Crystal record: AlPbTe3 (P-31m)

AlPbTe3 was modelled from AlGeTe3 (P-31m; itself a constructed crystal) by replacing Ge by Pb.

We optimised the atoms and lattice with plane-wave r2SCAN+rVV10 in our DFT code, keeping the symmetry. For comparison we relaxed it with rVV10 (our DFT code), LDA (VASP) and vdW-DF3-opt2 (Quantum ESPRESSO).

Computing times, on virtual CPUs of a shared AMD EPYC server
Method | k-points | One run
r2SCAN+rVV10 (our DFT code) | 5×5×4 | 43 s on 1 CPU
r2SCAN+rVV10 (VASP) | 5×5×4 | not given
rVV10 (our DFT code) | 5×5×4 | 32 s on 1 CPU
LDA (VASP) | 5×5×4 | not given
vdW-DF3-opt2 (Quantum ESPRESSO) | 5×5×4 | not given
SCAN (VASP) | 5×5×4 | not given
HSE06 (our DFT code) | 3×3×2 | 34 s on 2 CPUs
One run is the wall time to compute the 10-atom cell from scratch, at fixed geometry with those k-points, plus any analysis of its bands, orbitals and charges, which differs between methods.

A machine-learned potential finds that this structure, once disturbed, distorts and gains at least 133 meV per atom. vdW-DF3-opt2 is a nonlocal van der Waals functional of the third generation, whose exchange and kernel were fitted together to molecular dimers. The density of states is a broadened average over interpolated bands, and can be 20% or more from the value at the Fermi level itself.

The crystal is trigonal (P-31m). Its primitive cell in fractional coordinates:
a, b, c = 7.41, 7.41, 6.63 Å; α, β, γ = 90°, 90°, 120°
Al 0.3333 0.6667 0
Al 0.6667 0.3333 0
Pb 0 0 0.2474
Pb 0 0 0.7526
Te 0.402 0 0.2484
Te 0.598 0 0.7516
Te 0 0.402 0.2484
Te 0 0.598 0.7516
Te 0.598 0.598 0.2484
Te 0.402 0.402 0.7516

Property | Method and value
Formation energy (eV/atom) | r2SCAN+rVV10 gives −0.187, rVV10 gives −0.119, LDA gives −0.119, vdW-DF3-opt2 gives −0.133
Volume per atom (Å³) | r2SCAN+rVV10 gives 31.53, rVV10 gives 33.01, LDA gives 30.24, vdW-DF3-opt2 gives 31.72
Density of states at E_F (states/eV per atom) | r2SCAN+rVV10 gives 0.60, rVV10 gives 0.75, LDA gives 0.62, vdW-DF3-opt2 gives 0.69
Highest phonon at Γ (cm⁻¹) | r2SCAN+rVV10 gives 249, rVV10 gives 223, LDA gives 257, vdW-DF3-opt2 gives 243

It has no band gap in r2SCAN+rVV10, and the states at the Fermi level are mainly Te p.

At 0 K, r2SCAN+rVV10 finds it unstable, with imaginary vibration at the zone centre (down to 38i cm⁻¹).